Relaxed structures: Fm-3m Cs2ZrCl6(100) on R-3m MgCN2(11-20)

2 cells of Cs2ZrCl6(100) on 4 of MgCN2(11-20), with [010] along [1-10-1]; the film is strained by +4.4% and −4.9% in the plane and +0.5% along its normal. The learned potential PET-MAD placed the film on the substrate, for up to three pairs of terminations. DFT then relaxed up to 6 Å on each side of the interface, with the rest of the substrate held and the rest of the film rigid, and the same atoms of each slab alone.

The interface (48 C, 48 Cl, 16 Cs, 48 Mg, 96 N and 8 Zr atoms), relaxed in r2SCAN+rVV10:
264
Lattice="-10.1284 0 0 -0.9111 -10.4377 0 0 0 56" pbc="T T F"
C -10.577 -5.22 7.442
C -5.513 -5.22 7.442
C -7.59 -0.001 7.442
C -2.525 -0.001 7.442
N -7.466 -9.784 7.47
N -2.402 -9.784 7.47
N -6.549 -5.873 7.473
N -1.485 -5.873 7.473
N -9.543 -4.566 7.47
N -4.478 -4.566 7.47
N -8.626 -0.654 7.473
N -3.561 -0.654 7.473
Mg -7.006 -7.827 7.727
Mg -1.942 -7.827 7.727
Mg -9.082 -2.609 7.727
Mg -4.018 -2.609 7.727
Mg -8.044 -5.219 8.998
Mg -2.98 -5.219 8.998
Mg -10.121 0 8.998
Mg -5.056 0 8.998
C -9.542 -7.83 9.148
C -4.478 -7.83 9.148
N -8.441 -7.315 9.149
N -3.376 -7.315 9.149
C -6.555 -2.611 9.148
C -1.491 -2.611 9.148
N -5.453 -2.096 9.149
N -0.389 -2.096 9.149
N -10.646 -8.343 9.156
N -5.581 -8.343 9.156
N -7.658 -3.125 9.156
N -2.594 -3.125 9.156
N -7.379 -9.969 10.738
N -2.315 -9.969 10.738
N -6.65 -5.688 10.737
N -1.586 -5.688 10.737
C -5.521 -5.219 10.739
C -0.456 -5.219 10.739
N -9.456 -4.75 10.738
N -4.392 -4.75 10.738
N -8.726 -0.469 10.737
N -3.662 -0.469 10.737
C -7.597 0 10.739
C -2.533 0 10.739
Mg -7.009 -7.827 10.788
Mg -1.945 -7.827 10.788
Mg -9.086 -2.608 10.788
Mg -4.021 -2.608 10.788
N -10.684 -8.281 12.371
N -5.62 -8.281 12.371
C -9.546 -7.828 12.371
C -4.481 -7.828 12.371
N -8.407 -7.375 12.371
N -3.343 -7.375 12.371
Mg -8.052 -5.219 12.371
Mg -2.988 -5.219 12.371
N -7.697 -3.062 12.371
N -2.632 -3.062 12.371
C -6.558 -2.609 12.371
C -1.494 -2.609 12.371
N -5.419 -2.156 12.371
N -0.355 -2.156 12.371
Mg -5.064 0 12.371
Mg 0 0 12.371
N -7.369 -9.985 13.993
N -2.304 -9.985 13.993
Mg -7.014 -7.828 13.993
Mg -1.949 -7.828 13.993
N -6.658 -5.672 13.993
N -1.594 -5.672 13.993
C -5.52 -5.219 13.993
C -0.456 -5.219 13.993
N -9.445 -4.766 13.993
N -4.381 -4.766 13.993
Mg -9.09 -2.609 13.993
Mg -4.026 -2.609 13.993
N -8.735 -0.453 13.993
N -3.671 -0.453 13.993
C -7.596 0 13.993
C -2.532 0 13.993
N -10.684 -8.281 15.614
N -5.62 -8.281 15.614
C -9.546 -7.828 15.614
C -4.481 -7.828 15.614
N -8.407 -7.375 15.614
N -3.343 -7.375 15.614
Mg -8.052 -5.219 15.614
Mg -2.988 -5.219 15.614
N -7.697 -3.062 15.614
N -2.632 -3.062 15.614
C -6.558 -2.609 15.614
C -1.494 -2.609 15.614
N -5.419 -2.156 15.614
N -0.355 -2.156 15.614
Mg -5.064 0 15.614
Mg 0 0 15.614
N -7.369 -9.985 17.236
N -2.304 -9.985 17.236
Mg -7.014 -7.828 17.236
Mg -1.949 -7.828 17.236
N -6.658 -5.672 17.236
N -1.594 -5.672 17.236
C -5.52 -5.219 17.236
C -0.456 -5.219 17.236
N -9.445 -4.766 17.236
N -4.381 -4.766 17.236
Mg -9.09 -2.609 17.236
Mg -4.026 -2.609 17.236
N -8.735 -0.453 17.236
N -3.671 -0.453 17.236
C -7.596 0 17.236
C -2.532 0 17.236
N -10.684 -8.281 18.857
N -5.62 -8.281 18.857
C -9.546 -7.828 18.857
C -4.481 -7.828 18.857
N -8.407 -7.375 18.857
N -3.343 -7.375 18.857
Mg -8.052 -5.219 18.857
Mg -2.988 -5.219 18.857
N -7.697 -3.062 18.857
N -2.632 -3.062 18.857
C -6.558 -2.609 18.857
C -1.494 -2.609 18.857
N -5.419 -2.156 18.857
N -0.355 -2.156 18.857
Mg -5.064 0 18.857
Mg 0 0 18.857
C -8.509 -10.435 20.476
N -7.373 -9.985 20.463
N -2.307 -9.982 20.494
Mg -7.016 -7.829 20.496
Mg -1.951 -7.829 20.507
N -6.658 -5.672 20.467
N -1.596 -5.674 20.498
C -5.521 -5.221 20.476
C -0.462 -5.218 20.479
N -9.457 -4.76 20.46
N -4.384 -4.773 20.487
Mg -9.093 -2.604 20.497
Mg -4.027 -2.616 20.497
N -3.663 -0.46 20.464
N -8.735 -0.447 20.49
C -2.529 -0.002 20.479
Mg -8.069 -5.221 22.041
Mg -5.057 -0.002 22.042
Mg -0.914 -10.436 22.102
N -10.69 -8.289 22.137
N -5.615 -8.293 22.112
C -9.555 -7.827 22.12
C -4.482 -7.831 22.122
N -8.422 -7.366 22.106
N -3.348 -7.369 22.134
Mg -2.995 -5.223 22.104
N -7.697 -3.076 22.116
N -2.63 -3.081 22.118
C -6.564 -2.611 22.11
C -1.5 -2.611 22.113
N -5.43 -2.147 22.111
N -0.369 -2.14 22.11
N -7.402 -9.925 23.66
N -6.644 -5.734 23.666
C -5.538 -5.22 23.701
C -0.501 -5.218 23.735
N -9.506 -4.737 23.672
N -4.433 -4.71 23.732
N -8.699 -0.517 23.735
N -3.628 -0.487 23.679
C -7.595 -0.004 23.7
C -2.505 -0.006 23.734
N -2.296 -9.966 23.785
Mg -7.021 -7.83 23.825
Mg -1.958 -7.831 23.85
N -1.62 -5.696 23.793
Mg -9.136 -2.622 23.821
Mg -4.001 -2.603 23.823
Mg -5.981 -10.418 25.076
Mg -8.07 -5.244 25.077
Mg -3.099 -5.186 25.279
N -7.593 -3.289 25.314
C -6.574 -2.612 25.277
N -0.443 -2.015 25.345
N -5.554 -1.935 25.304
Mg -10.039 -0.044 25.275
N -5.549 -8.474 25.373
N -10.61 -8.437 25.351
C -4.495 -7.852 25.382
C -9.554 -7.815 25.37
N -8.502 -7.189 25.361
N -3.436 -7.232 25.355
N -2.582 -3.21 25.361
C -1.512 -2.613 25.373
Cl -4.233 -5.164 27.849
Cl -8.886 -0.08 27.844
Cs -1.948 -7.84 28.059
Cs -6.531 -2.61 28.278
Cl -2.147 -10.373 30.387
Cl -4.408 -7.699 30.404
Cl -1.787 -5.349 30.417
Cl -6.694 -5.165 30.434
Zr -4.234 -5.249 30.433
Zr -8.919 -0.035 30.43
Cl -9.665 -8.02 30.459
Cl -4.076 -2.789 30.521
Cl -9.06 -2.493 30.478
Cl -6.456 -0.098 30.462
Cs -7.029 -7.857 32.864
Cl -4.254 -5.276 32.892
Cs -1.505 -2.64 32.901
Cl -8.925 -0.042 32.89
Cs -1.97 -7.866 33.127
Cl -9.335 -5.253 33.13
Cs -6.578 -2.644 33.138
Cl -3.814 -0.028 33.13
Cl -7.187 -10.368 35.605
Cl -4.551 -7.999 35.607
Cl -9.513 -7.724 35.605
Cl -6.878 -5.361 35.605
Zr -9.337 -5.253 35.605
Cl -1.667 -5.149 35.605
Cl -9.16 -2.78 35.607
Cl -3.993 -2.505 35.605
Cl -1.358 -0.142 35.605
Zr -3.817 -0.034 35.605
Cs -1.969 -7.861 38.119
Cl -9.335 -5.253 38.082
Cs -6.577 -2.642 38.119
Cl -3.816 -0.034 38.082
Cs -7.035 -7.863 38.274
Cl -4.27 -5.25 38.316
Cs -1.515 -2.645 38.274
Cl -8.879 -0.031 38.316
Cl -2.123 -10.368 40.791
Cl -9.615 -7.999 40.794
Cl -4.448 -7.724 40.792
Cl -1.814 -5.361 40.792
Zr -4.273 -5.253 40.792
Cl -6.732 -5.149 40.791
Cl -4.095 -2.78 40.794
Cl -9.057 -2.505 40.792
Cl -6.422 -0.142 40.792
Zr -8.882 -0.034 40.792
Cs -7.031 -7.863 43.287
Cl -4.274 -5.257 43.269
Cs -1.511 -2.644 43.287
Cl -8.883 -0.038 43.269
Cs -1.966 -7.862 43.533
Cl -9.329 -5.248 43.547
Cs -6.575 -2.643 43.533
Cl -3.809 -0.03 43.547
Cl -7.183 -10.36 46.01
Cl -4.572 -8.015 46.02
Cl -9.488 -7.715 46.003
Cl -6.88 -5.379 46.023
Zr -9.335 -5.255 46.019
Cl -1.663 -5.141 46.01
Cl -9.181 -2.796 46.02
Cl -3.968 -2.497 46.003
Cl -1.36 -0.16 46.023
Zr -3.815 -0.036 46.019
Cs -7.038 -7.87 48.397
Cs -1.519 -2.651 48.397
Cl -9.345 -5.268 48.53
Cl -3.825 -0.049 48.53

The strained slab of Fm-3m Cs2ZrCl6(100) alone (48 Cl, 16 Cs and 8 Zr atoms), relaxed in r2SCAN+rVV10:
72
Lattice="-10.1284 0 0 -0.9111 -10.4377 0 0 0 34.56" pbc="T T F"
Cl -4.282 -5.263 6.949
Cl -8.891 -0.043 6.949
Cs -1.977 -7.867 7.082
Cs -6.585 -2.647 7.081
Cl -2.124 -10.36 9.466
Cl -9.644 -8.012 9.462
Cl -4.422 -7.714 9.475
Cl -1.818 -5.376 9.457
Zr -4.273 -5.253 9.461
Cl -6.729 -5.14 9.465
Cl -4.124 -2.794 9.462
Cl -9.032 -2.495 9.475
Cl -6.428 -0.156 9.457
Zr -8.884 -0.034 9.461
Cs -7.032 -7.852 11.935
Cl -4.271 -5.248 11.931
Cs -1.512 -2.639 11.937
Cl -8.878 -0.028 11.932
Cs -1.971 -7.861 12.195
Cl -9.342 -5.252 12.211
Cs -6.573 -2.639 12.194
Cl -3.824 -0.033 12.21
Cl -7.191 -10.366 14.685
Cl -4.555 -7.997 14.688
Cl -9.517 -7.722 14.686
Cl -6.882 -5.359 14.686
Zr -9.341 -5.251 14.686
Cl -1.671 -5.147 14.685
Cl -9.164 -2.778 14.688
Cl -3.997 -2.503 14.686
Cl -1.362 -0.14 14.686
Zr -3.821 -0.032 14.686
Cs -1.973 -7.858 17.2
Cl -9.339 -5.25 17.163
Cs -6.581 -2.639 17.2
Cl -3.82 -0.032 17.163
Cs -7.039 -7.861 17.355
Cl -4.274 -5.248 17.397
Cs -1.519 -2.643 17.355
Cl -8.883 -0.029 17.397
Cl -2.127 -10.366 19.872
Cl -9.619 -7.997 19.875
Cl -4.452 -7.722 19.873
Cl -1.817 -5.359 19.873
Zr -4.277 -5.251 19.873
Cl -6.736 -5.147 19.872
Cl -4.099 -2.778 19.875
Cl -9.061 -2.503 19.873
Cl -6.426 -0.14 19.873
Zr -8.886 -0.032 19.873
Cs -7.035 -7.861 22.368
Cl -4.278 -5.255 22.35
Cs -1.515 -2.642 22.368
Cl -8.887 -0.036 22.35
Cs -1.97 -7.86 22.614
Cl -9.333 -5.246 22.628
Cs -6.579 -2.641 22.614
Cl -3.813 -0.028 22.628
Cl -7.187 -10.357 25.091
Cl -4.576 -8.013 25.101
Cl -9.492 -7.713 25.084
Cl -6.884 -5.377 25.104
Zr -9.339 -5.253 25.1
Cl -1.667 -5.139 25.091
Cl -9.185 -2.794 25.101
Cl -3.972 -2.494 25.084
Cl -1.364 -0.158 25.104
Zr -3.819 -0.034 25.1
Cs -7.042 -7.868 27.479
Cs -1.523 -2.649 27.479
Cl -9.349 -5.266 27.611
Cl -3.829 -0.047 27.611
